Relaxed structures from a DFT study of P on Ir's site at the 1/2⟨110⟩ edge dislocation in Ir (Fm-3m)

They can include metastable forms and reference structures, such as a clean host or a free molecule. Learned potentials proposed many of the starting structures, and made any amorphous part.

The defect in the dipole's cell (Ir743P), relaxed in PBEsol with the first 502 atoms held:
744
Lattice="42.242 0 0 0.0701 26.5451 2.3458 0 0 9.383" pbc="T T T"
Ir 19.674 1.133 0.743
Ir 16.853 1.278 0.72
Ir 14.026 1.4 0.69
Ir 28.224 7.383 0.734
Ir 30.926 7.353 0.733
Ir 33.63 7.372 0.733
Ir 36.332 7.435 0.734
Ir 25.526 7.457 0.736
Ir 39.026 7.532 0.736
Ir 22.84 7.565 0.741
Ir 41.702 7.654 0.747
Ir 30.897 0.72 0.81
Ir 33.708 0.748 0.805
Ir 28.086 0.762 0.802
Ir 36.507 0.834 0.788
Ir 25.286 0.861 0.784
Ir 22.484 0.992 0.763
Ir 39.303 0.955 0.769
Ir 42.103 1.085 0.75
Ir 20.177 7.7 0.76
Ir 2.107 7.796 0.775
Ir 17.555 7.863 0.803
Ir 4.707 7.96 0.83
Ir 7.276 8.044 0.896
Ir 9.841 8.022 0.949
Ir 12.414 8.031 0.931
Ir 14.977 8.009 0.867
Ir 6.8 3.602 1.431
Ir 9.733 3.622 1.377
Ir 12.665 3.618 1.392
Ir 26.747 3.003 1.547
Ir 23.969 3.109 1.533
Ir 37.836 3.08 1.538
Ir 21.181 3.238 1.515
Ir 40.616 3.198 1.523
Ir 1.162 3.329 1.503
Ir 18.383 3.382 1.49
Ir 3.962 3.468 1.474
Ir 15.565 3.534 1.456
Ir 26.924 9.634 1.507
Ir 29.598 9.582 1.502
Ir 32.273 9.576 1.502
Ir 34.949 9.616 1.505
Ir 24.257 9.728 1.515
Ir 37.622 9.698 1.511
Ir 40.283 9.813 1.522
Ir 0.686 9.95 1.541
Ir 21.604 9.854 1.529
Ir 32.251 16.246 1.454
Ir 27.051 16.293 1.478
Ir 29.657 16.252 1.456
Ir 34.857 16.272 1.474
Ir 24.436 16.409 1.514
Ir 37.472 16.372 1.509
Ir 21.813 16.566 1.547
Ir 29.52 2.937 1.554
Ir 32.292 2.931 1.555
Ir 35.063 2.984 1.55
Ir 18.97 10.005 1.554
Ir 13.737 10.248 1.623
Ir 16.351 10.158 1.589
Ir 19.172 16.71 1.567
Ir 8.284 5.759 2.011
Ir 11.192 5.761 1.983
Ir 14.15 5.728 2.069
Ir 30.959 18.503 2.138
Ir 17.116 5.632 2.23
Ir 5.264 5.703 2.182
Ir 25.824 18.547 2.247
Ir 28.391 18.484 2.179
Ir 33.528 18.474 2.174
Ir 36.094 18.517 2.24
Ir 30.916 5.138 2.314
Ir 25.435 5.249 2.306
Ir 28.178 5.171 2.312
Ir 33.652 5.159 2.313
Ir 36.393 5.227 2.308
Ir 39.138 5.327 2.3
Ir 22.684 5.359 2.296
Ir 41.892 5.447 2.288
Ir 19.923 5.49 2.277
Ir 2.424 5.579 2.26
Ir 28.289 11.823 2.272
Ir 30.942 11.795 2.265
Ir 33.597 11.81 2.27
Ir 25.635 11.898 2.285
Ir 36.253 11.873 2.282
Ir 22.99 12.017 2.301
Ir 38.904 11.98 2.296
Ir 20.355 12.164 2.323
Ir 23.235 18.714 2.306
Ir 20.597 18.867 2.339
Ir 21.048 25.434 2.341
Ir 18.241 25.573 2.321
Ir 17.726 12.317 2.352
Ir 29.523 25.076 2.418
Ir 32.396 25.071 2.42
Ir 35.229 25.132 2.395
Ir 26.69 25.154 2.39
Ir 23.864 25.29 2.364
Ir 38.052 25.254 2.368
Ir 29.635 14.025 3.025
Ir 32.262 14.019 3.023
Ir 27.004 14.073 3.048
Ir 34.894 14.053 3.044
Ir 26.686 0.806 3.139
Ir 35.109 0.785 3.143
Ir 23.885 0.924 3.119
Ir 37.904 0.892 3.124
Ir 40.702 1.019 3.105
Ir 21.08 1.062 3.099
Ir 18.266 1.205 3.077
Ir 15.44 1.345 3.052
Ir 26.874 7.415 3.08
Ir 29.575 7.362 3.079
Ir 32.278 7.357 3.079
Ir 34.981 7.399 3.079
Ir 24.181 7.507 3.083
Ir 37.68 7.48 3.08
Ir 21.505 7.63 3.094
Ir 40.367 7.59 3.086
Ir 0.788 7.722 3.104
Ir 18.86 7.777 3.123
Ir 3.413 7.877 3.145
Ir 37.529 14.145 3.074
Ir 24.372 14.179 3.08
Ir 21.742 14.33 3.109
Ir 19.109 14.479 3.132
Ir 19.435 21.139 3.143
Ir 29.49 0.733 3.153
Ir 32.305 0.725 3.155
Ir 16.264 7.949 3.179
Ir 5.994 8.019 3.209
Ir 13.695 8.034 3.247
Ir 36.879 20.834 3.233
Ir 25.017 20.865 3.222
Ir 22.2 21.005 3.166
Ir 8.557 8.041 3.273
Ir 11.129 8.018 3.297
Ir 28.017 20.781 3.396
Ir 33.872 20.767 3.407
Ir 30.95 20.757 3.455
Ir 8.262 3.624 3.741
Ir 11.193 3.619 3.722
Ir 19.783 3.308 3.849
Ir 2.56 3.398 3.836
Ir 5.374 3.54 3.803
Ir 16.979 3.456 3.82
Ir 14.134 3.597 3.773
Ir 28.261 9.602 3.85
Ir 30.936 9.573 3.847
Ir 33.611 9.59 3.849
Ir 30.954 16.247 3.798
Ir 25.744 16.341 3.842
Ir 28.356 16.264 3.81
Ir 33.552 16.252 3.807
Ir 36.164 16.313 3.837
Ir 30.906 2.926 3.9
Ir 28.134 2.964 3.897
Ir 33.677 2.951 3.899
Ir 36.449 3.028 3.89
Ir 25.36 3.052 3.886
Ir 39.225 3.137 3.877
Ir 22.576 3.172 3.871
Ir 42.009 3.262 3.859
Ir 25.59 9.676 3.856
Ir 36.286 9.652 3.853
Ir 22.928 9.787 3.867
Ir 38.954 9.752 3.861
Ir 20.285 9.927 3.886
Ir 41.608 9.879 3.876
Ir 17.659 10.085 3.916
Ir 38.783 16.446 3.872
Ir 23.126 16.487 3.878
Ir 20.495 16.641 3.904
Ir 17.845 16.773 3.92
Ir 20.944 23.258 3.926
Ir 18.154 23.39 3.906
Ir 15.043 10.213 3.953
Ir 35.338 22.936 3.996
Ir 26.57 22.961 3.989
Ir 23.743 23.113 3.952
Ir 38.165 23.075 3.957
Ir 29.488 22.9 4.053
Ir 32.415 22.896 4.056
Ir 9.744 5.763 4.33
Ir 6.777 5.737 4.43
Ir 12.648 5.752 4.35
Ir 15.676 5.691 4.517
Ir 29.673 18.494 4.498
Ir 32.246 18.492 4.493
Ir 24.061 5.301 4.647
Ir 37.765 5.274 4.65
Ir 21.305 5.423 4.634
Ir 40.514 5.385 4.641
Ir 1.031 5.513 4.623
Ir 3.833 5.646 4.58
Ir 18.526 5.561 4.604
Ir 29.616 11.803 4.613
Ir 32.269 11.797 4.612
Ir 34.925 11.836 4.621
Ir 26.962 11.855 4.624
Ir 37.58 11.921 4.634
Ir 24.311 11.953 4.638
Ir 27.109 18.498 4.558
Ir 34.81 18.48 4.551
Ir 24.535 18.626 4.624
Ir 37.382 18.587 4.618
Ir 29.547 5.148 4.66
Ir 32.284 5.142 4.66
Ir 26.807 5.205 4.655
Ir 35.022 5.188 4.657
Ir 40.225 12.045 4.651
Ir 21.671 12.089 4.657
Ir 19.04 12.241 4.683
Ir 16.41 12.382 4.713
Ir 21.922 18.794 4.672
Ir 19.265 18.933 4.693
Ir 25.277 25.217 4.721
Ir 36.641 25.188 4.726
Ir 39.46 25.323 4.703
Ir 22.454 25.363 4.698
Ir 19.644 25.504 4.677
Ir 16.84 25.638 4.656
Ir 28.104 25.104 4.752
Ir 30.959 25.069 4.769
Ir 33.817 25.09 4.755
Ir 19.675 1.132 5.434
Ir 42.103 1.085 5.442
Ir 16.853 1.279 5.411
Ir 14.027 1.4 5.381
Ir 28.224 7.383 5.425
Ir 30.926 7.353 5.424
Ir 33.63 7.372 5.425
Ir 36.332 7.435 5.425
Ir 25.526 7.457 5.427
Ir 39.026 7.532 5.428
Ir 22.84 7.565 5.433
Ir 41.702 7.653 5.439
Ir 28.32 14.043 5.38
Ir 30.949 14.017 5.367
Ir 33.577 14.03 5.377
Ir 25.687 14.118 5.41
Ir 36.212 14.091 5.404
Ir 38.845 14.211 5.434
Ir 23.057 14.252 5.441
Ir 30.897 0.719 5.501
Ir 33.708 0.748 5.496
Ir 28.086 0.762 5.494
Ir 36.507 0.834 5.479
Ir 25.286 0.861 5.475
Ir 22.484 0.992 5.455
Ir 39.303 0.955 5.46
Ir 20.177 7.7 5.451
Ir 2.107 7.796 5.467
Ir 17.555 7.863 5.494
Ir 4.706 7.96 5.521
Ir 20.427 14.406 5.467
Ir 17.789 14.546 5.487
Ir 23.603 20.935 5.532
Ir 38.296 20.897 5.538
Ir 20.814 21.075 5.497
Ir 18.057 21.2 5.483
Ir 7.276 8.044 5.588
Ir 9.841 8.022 5.641
Ir 12.414 8.031 5.622
Ir 14.977 8.009 5.559
Ir 26.485 20.814 5.643
Ir 35.393 20.793 5.664
Ir 29.5 20.763 5.789
Ir 32.4 20.757 5.793
Ir 15.564 3.534 6.148
Ir 6.8 3.602 6.122
Ir 9.733 3.622 6.068
Ir 12.665 3.618 6.084
Ir 32.252 16.246 6.146
Ir 29.657 16.252 6.147
Ir 29.52 2.937 6.245
Ir 32.292 2.931 6.246
Ir 26.747 3.003 6.238
Ir 35.063 2.984 6.241
Ir 23.969 3.109 6.225
Ir 37.836 3.08 6.229
Ir 21.181 3.238 6.207
Ir 40.616 3.198 6.214
Ir 1.162 3.329 6.194
Ir 18.384 3.381 6.181
Ir 3.962 3.468 6.166
Ir 26.924 9.634 6.198
Ir 29.598 9.582 6.194
Ir 32.273 9.576 6.193
Ir 34.949 9.616 6.197
Ir 24.257 9.728 6.206
Ir 37.622 9.698 6.203
Ir 40.283 9.813 6.213
Ir 0.686 9.95 6.232
Ir 21.604 9.854 6.221
Ir 18.97 10.005 6.245
Ir 27.051 16.293 6.17
Ir 34.857 16.272 6.165
Ir 24.436 16.409 6.206
Ir 37.472 16.372 6.201
Ir 21.813 16.566 6.238
Ir 13.737 10.248 6.314
Ir 16.351 10.158 6.28
Ir 19.172 16.71 6.259
Ir 25.15 23.037 6.315
Ir 36.757 23.004 6.319
Ir 22.343 23.187 6.283
Ir 19.548 23.326 6.261
Ir 28.011 22.911 6.367
Ir 30.954 22.9 6.408
Ir 33.889 22.899 6.375
Ir 8.284 5.759 6.702
Ir 11.192 5.761 6.675
Ir 14.15 5.728 6.76
Ir 30.959 18.503 6.829
Ir 17.116 5.632 6.922
Ir 5.264 5.703 6.873
Ir 25.824 18.547 6.938
Ir 28.391 18.484 6.871
Ir 33.528 18.475 6.865
Ir 36.094 18.518 6.931
Ir 30.916 5.138 7.006
Ir 25.435 5.249 6.998
Ir 28.178 5.17 7.004
Ir 33.652 5.159 7.005
Ir 36.393 5.227 7
Ir 39.138 5.327 6.992
Ir 22.684 5.359 6.987
Ir 41.892 5.447 6.98
Ir 19.923 5.49 6.968
Ir 2.424 5.579 6.952
Ir 28.289 11.823 6.963
Ir 30.942 11.795 6.957
Ir 33.597 11.81 6.962
Ir 25.635 11.898 6.976
Ir 36.253 11.873 6.973
Ir 22.99 12.017 6.993
Ir 38.904 11.98 6.988
Ir 20.355 12.164 7.015
Ir 17.726 12.317 7.043
Ir 23.235 18.714 6.997
Ir 20.597 18.867 7.031
Ir 21.048 25.434 7.033
Ir 18.241 25.573 7.013
Ir 29.523 25.076 7.109
Ir 32.396 25.071 7.111
Ir 35.229 25.132 7.087
Ir 26.691 25.154 7.082
Ir 23.864 25.29 7.055
Ir 38.052 25.254 7.06
Ir 15.44 1.345 7.743
Ir 29.635 14.025 7.717
Ir 32.262 14.019 7.715
Ir 27.004 14.073 7.74
Ir 34.894 14.053 7.735
Ir 29.49 0.733 7.845
Ir 32.305 0.726 7.846
Ir 26.686 0.806 7.831
Ir 35.109 0.785 7.834
Ir 23.885 0.924 7.811
Ir 37.904 0.892 7.816
Ir 40.702 1.019 7.797
Ir 21.08 1.062 7.791
Ir 18.266 1.205 7.769
Ir 26.874 7.415 7.772
Ir 29.575 7.362 7.77
Ir 32.278 7.357 7.77
Ir 34.981 7.399 7.771
Ir 24.181 7.507 7.775
Ir 37.68 7.48 7.772
Ir 21.505 7.63 7.786
Ir 40.367 7.59 7.777
Ir 0.788 7.722 7.796
Ir 18.86 7.777 7.815
Ir 3.413 7.877 7.837
Ir 37.529 14.145 7.766
Ir 24.372 14.179 7.771
Ir 21.742 14.33 7.801
Ir 19.109 14.479 7.824
Ir 19.435 21.139 7.835
Ir 16.264 7.949 7.87
Ir 5.994 8.019 7.9
Ir 13.695 8.034 7.938
Ir 36.879 20.834 7.925
Ir 25.017 20.865 7.913
Ir 22.2 21.005 7.857
Ir 8.558 8.041 7.964
Ir 11.129 8.018 7.988
Ir 28.017 20.781 8.088
Ir 30.95 20.757 8.147
Ir 33.872 20.767 8.099
Ir 8.262 3.625 8.433
Ir 11.194 3.619 8.413
Ir 19.783 3.308 8.541
Ir 2.56 3.398 8.527
Ir 5.374 3.54 8.494
Ir 16.979 3.456 8.511
Ir 14.134 3.597 8.465
Ir 28.261 9.602 8.542
Ir 30.935 9.573 8.539
Ir 33.611 9.59 8.54
Ir 25.59 9.676 8.547
Ir 36.286 9.652 8.545
Ir 30.954 16.247 8.49
Ir 25.744 16.341 8.533
Ir 28.356 16.264 8.501
Ir 33.552 16.252 8.499
Ir 36.164 16.312 8.528
Ir 30.906 2.926 8.592
Ir 28.134 2.964 8.589
Ir 33.677 2.951 8.591
Ir 36.449 3.028 8.582
Ir 25.359 3.052 8.578
Ir 39.225 3.137 8.568
Ir 22.576 3.172 8.562
Ir 42.009 3.262 8.551
Ir 22.928 9.787 8.558
Ir 38.954 9.752 8.553
Ir 20.285 9.927 8.577
Ir 41.608 9.879 8.567
Ir 17.659 10.085 8.608
Ir 15.043 10.213 8.644
Ir 38.783 16.446 8.564
Ir 23.126 16.487 8.569
Ir 20.495 16.641 8.596
Ir 17.845 16.773 8.612
Ir 23.743 23.113 8.644
Ir 38.165 23.075 8.649
Ir 20.944 23.258 8.617
Ir 18.154 23.39 8.598
Ir 29.487 22.9 8.744
Ir 32.415 22.896 8.747
Ir 35.338 22.936 8.687
Ir 26.57 22.961 8.68
Ir 9.744 5.764 9.022
Ir 12.648 5.752 9.041
Ir 6.776 5.737 9.122
Ir 15.676 5.691 9.209
Ir 27.109 18.498 9.25
Ir 29.673 18.494 9.189
Ir 32.246 18.492 9.185
Ir 34.81 18.48 9.243
Ir 26.807 5.205 9.347
Ir 35.022 5.188 9.348
Ir 24.061 5.301 9.339
Ir 37.765 5.274 9.342
Ir 21.305 5.423 9.326
Ir 40.515 5.385 9.332
Ir 1.031 5.513 9.315
Ir 3.833 5.646 9.271
Ir 18.526 5.561 9.295
Ir 29.616 11.803 9.304
Ir 32.269 11.797 9.303
Ir 34.925 11.836 9.313
Ir 26.962 11.855 9.315
Ir 37.58 11.921 9.326
Ir 24.311 11.953 9.33
Ir 40.225 12.045 9.342
Ir 21.671 12.089 9.349
Ir 24.535 18.626 9.316
Ir 37.382 18.586 9.31
Ir 16.84 25.638 9.348
Ir 29.547 5.148 9.351
Ir 32.284 5.142 9.352
Ir 19.04 12.241 9.374
Ir 16.41 12.382 9.404
Ir 21.922 18.794 9.363
Ir 19.265 18.933 9.385
Ir 28.104 25.105 9.444
Ir 33.817 25.09 9.447
Ir 25.277 25.217 9.413
Ir 36.641 25.188 9.417
Ir 39.46 25.323 9.395
Ir 22.454 25.363 9.389
Ir 19.644 25.504 9.369
Ir 30.959 25.069 9.461
Ir 28.32 14.043 10.071
Ir 30.949 14.017 10.059
Ir 33.577 14.03 10.068
Ir 25.687 14.118 10.101
Ir 36.212 14.091 10.096
Ir 38.845 14.211 10.126
Ir 23.057 14.252 10.132
Ir 20.427 14.406 10.159
Ir 17.789 14.546 10.179
Ir 23.603 20.935 10.224
Ir 38.296 20.897 10.23
Ir 20.814 21.075 10.189
Ir 18.057 21.2 10.175
Ir 26.485 20.814 10.335
Ir 35.392 20.793 10.356
Ir 29.5 20.763 10.481
Ir 32.401 20.757 10.484
Ir 25.15 23.037 11.006
Ir 36.757 23.004 11.011
Ir 22.343 23.187 10.975
Ir 19.548 23.326 10.952
Ir 28.011 22.911 11.059
Ir 30.954 22.9 11.099
Ir 33.889 22.899 11.067
Ir 2.668 1.221 0.73
Ir 5.488 1.354 0.706
Ir 8.314 1.441 0.677
Ir 11.183 1.451 0.668
Ir 40.096 16.522 1.543
Ir 3.313 10.099 1.57
Ir 5.931 10.222 1.606
Ir 8.541 10.269 1.632
Ir 11.137 10.271 1.637
Ir 0.491 16.661 1.564
Ir 3.148 16.785 1.577
Ir 16.512 16.828 1.579
Ir 5.814 16.863 1.595
Ir 8.474 16.933 1.603
Ir 11.164 16.949 1.59
Ir 13.841 16.908 1.585
P 7.263 19.427 2.213
Ir 41.544 12.114 2.315
Ir 1.935 12.259 2.34
Ir 38.683 18.671 2.301
Ir 41.326 18.821 2.337
Ir 40.865 25.389 2.346
Ir 1.424 25.522 2.328
Ir 4.222 25.649 2.307
Ir 7.016 25.749 2.289
Ir 15.441 25.696 2.3
Ir 12.64 25.78 2.283
Ir 4.569 12.39 2.37
Ir 15.094 12.433 2.383
Ir 7.204 12.475 2.399
Ir 9.834 12.499 2.416
Ir 12.462 12.491 2.409
Ir 1.745 18.949 2.355
Ir 4.433 19.042 2.36
Ir 17.921 18.993 2.352
Ir 15.225 19.092 2.355
Ir 9.814 19.161 2.36
Ir 12.534 19.153 2.357
Ir 6.9 1.404 3.038
Ir 12.607 1.434 3.021
Ir 9.743 1.452 3.013
Ir 1.268 1.149 3.085
Ir 4.076 1.289 3.065
Ir 40.161 14.284 3.102
Ir 0.554 14.429 3.126
Ir 3.197 14.56 3.144
Ir 16.465 14.605 3.149
Ir 0.226 21.095 3.147
Ir 2.983 21.21 3.136
Ir 5.733 21.276 3.123
Ir 13.939 21.341 3.124
Ir 16.682 21.254 3.131
Ir 8.47 21.375 3.127
Ir 11.203 21.384 3.122
Ir 5.848 14.655 3.16
Ir 8.502 14.711 3.169
Ir 11.156 14.725 3.171
Ir 13.811 14.689 3.163
Ir 39.702 20.963 3.169
Ir 2.001 10.024 3.9
Ir 4.623 10.169 3.934
Ir 41.413 16.594 3.901
Ir 1.82 16.729 3.917
Ir 4.492 16.842 3.924
Ir 7.149 16.9 3.939
Ir 9.815 16.948 3.932
Ir 12.502 16.935 3.932
Ir 15.178 16.873 3.929
Ir 40.963 23.214 3.93
Ir 1.506 23.341 3.911
Ir 4.285 23.461 3.894
Ir 7.06 23.549 3.882
Ir 15.376 23.502 3.892
Ir 9.845 23.612 3.882
Ir 12.605 23.576 3.882
Ir 7.237 10.255 3.968
Ir 9.84 10.273 3.983
Ir 12.435 10.265 3.979
Ir 5.621 25.704 4.643
Ir 14.042 25.745 4.636
Ir 8.416 25.783 4.627
Ir 11.232 25.798 4.625
Ir 0.62 12.188 4.673
Ir 3.252 12.332 4.699
Ir 5.885 12.438 4.73
Ir 13.777 12.469 4.744
Ir 39.991 18.75 4.667
Ir 0.401 18.888 4.696
Ir 3.087 19.007 4.71
Ir 16.581 19.047 4.7
Ir 5.781 19.083 4.705
Ir 8.461 19.142 4.698
Ir 13.885 19.127 4.705
Ir 11.177 19.167 4.703
Ir 42.265 25.457 4.683
Ir 2.83 25.58 4.661
Ir 8.521 12.492 4.755
Ir 11.148 12.502 4.76
Ir 2.668 1.22 5.422
Ir 5.488 1.354 5.397
Ir 8.315 1.442 5.367
Ir 11.181 1.449 5.36
Ir 41.478 14.357 5.46
Ir 1.874 14.498 5.482
Ir 4.522 14.616 5.498
Ir 7.176 14.687 5.515
Ir 9.83 14.726 5.518
Ir 12.485 14.713 5.513
Ir 15.139 14.652 5.502
Ir 41.089 21.03 5.501
Ir 1.606 21.154 5.484
Ir 4.353 21.263 5.471
Ir 7.091 21.329 5.466
Ir 15.31 21.301 5.473
Ir 9.833 21.385 5.461
Ir 12.568 21.366 5.466
Ir 40.095 16.521 6.233
Ir 2.897 23.401 6.25
Ir 16.764 23.45 6.244
Ir 5.672 23.505 6.23
Ir 13.989 23.544 6.231
Ir 8.445 23.577 6.22
Ir 11.217 23.593 6.228
Ir 3.313 10.1 6.262
Ir 5.931 10.222 6.299
Ir 8.541 10.27 6.325
Ir 11.136 10.272 6.329
Ir 0.492 16.664 6.255
Ir 3.149 16.786 6.269
Ir 16.514 16.827 6.271
Ir 5.819 16.88 6.284
Ir 8.49 16.937 6.287
Ir 11.166 16.945 6.28
Ir 13.843 16.909 6.276
Ir 39.565 23.145 6.288
Ir 0.116 23.279 6.265
Ir 41.544 12.115 7.007
Ir 1.936 12.26 7.031
Ir 38.68 18.672 6.992
Ir 41.312 18.822 7.028
Ir 1.735 18.949 7.045
Ir 17.926 18.994 7.044
Ir 4.427 19.056 7.047
Ir 15.235 19.092 7.046
Ir 9.838 19.169 7.039
Ir 12.537 19.152 7.047
Ir 40.864 25.39 7.038
Ir 1.424 25.522 7.019
Ir 4.221 25.648 7
Ir 15.441 25.696 6.992
Ir 7.018 25.751 6.979
Ir 9.825 25.801 6.97
Ir 12.639 25.78 6.976
Ir 4.568 12.393 7.06
Ir 15.094 12.434 7.075
Ir 7.203 12.484 7.084
Ir 9.835 12.502 7.106
Ir 12.462 12.491 7.101
Ir 7.129 19.128 7.055
Ir 6.901 1.406 7.727
Ir 12.611 1.437 7.713
Ir 9.742 1.453 7.706
Ir 1.264 1.153 7.778
Ir 4.077 1.29 7.756
Ir 40.161 14.284 7.794
Ir 0.553 14.429 7.817
Ir 3.195 14.561 7.834
Ir 16.465 14.605 7.841
Ir 0.227 21.094 7.838
Ir 2.982 21.21 7.827
Ir 5.727 21.308 7.815
Ir 13.938 21.339 7.816
Ir 16.682 21.254 7.823
Ir 8.464 21.371 7.804
Ir 11.198 21.381 7.812
Ir 5.847 14.66 7.856
Ir 8.505 14.716 7.866
Ir 11.158 14.726 7.861
Ir 13.812 14.688 7.854
Ir 39.701 20.964 7.862
Ir 2.002 10.025 8.592
Ir 4.622 10.17 8.626
Ir 41.412 16.594 8.592
Ir 1.818 16.727 8.611
Ir 4.481 16.836 8.623
Ir 7.152 16.914 8.641
Ir 9.83 16.948 8.63
Ir 12.505 16.933 8.627
Ir 15.179 16.873 8.62
Ir 40.963 23.214 8.622
Ir 1.508 23.342 8.602
Ir 4.289 23.456 8.587
Ir 15.375 23.501 8.582
Ir 7.061 23.572 8.556
Ir 9.829 23.593 8.571
Ir 12.602 23.575 8.574
Ir 7.238 10.257 8.656
Ir 9.84 10.274 8.675
Ir 12.434 10.268 8.67
Ir 5.617 25.705 9.337
Ir 14.041 25.745 9.328
Ir 8.42 25.786 9.32
Ir 11.232 25.799 9.317
Ir 0.62 12.186 9.364
Ir 3.256 12.34 9.394
Ir 5.888 12.438 9.421
Ir 8.519 12.49 9.446
Ir 13.776 12.468 9.436
Ir 39.991 18.75 9.36
Ir 0.402 18.888 9.382
Ir 3.089 19.002 9.383
Ir 16.581 19.046 9.392
Ir 5.782 19.085 9.425
Ir 8.476 19.148 9.404
Ir 13.886 19.127 9.391
Ir 11.179 19.164 9.383
Ir 42.266 25.457 9.374
Ir 2.824 25.586 9.356
Ir 11.145 12.512 9.455
Ir 7.095 21.363 10.144
Ir 41.477 14.357 10.152
Ir 1.87 14.496 10.172
Ir 4.517 14.609 10.188
Ir 7.176 14.688 10.205
Ir 9.83 14.724 10.21
Ir 12.486 14.713 10.205
Ir 15.139 14.652 10.193
Ir 41.09 21.03 10.192
Ir 1.608 21.152 10.179
Ir 4.353 21.252 10.173
Ir 15.31 21.301 10.165
Ir 9.838 21.383 10.156
Ir 12.567 21.364 10.161
Ir 2.901 23.4 10.941
Ir 16.764 23.449 10.936
Ir 5.675 23.51 10.923
Ir 13.988 23.544 10.923
Ir 8.446 23.588 10.915
Ir 11.215 23.593 10.918
Ir 39.566 23.145 10.979
Ir 0.117 23.278 10.957
Ir 9.824 25.803 11.662
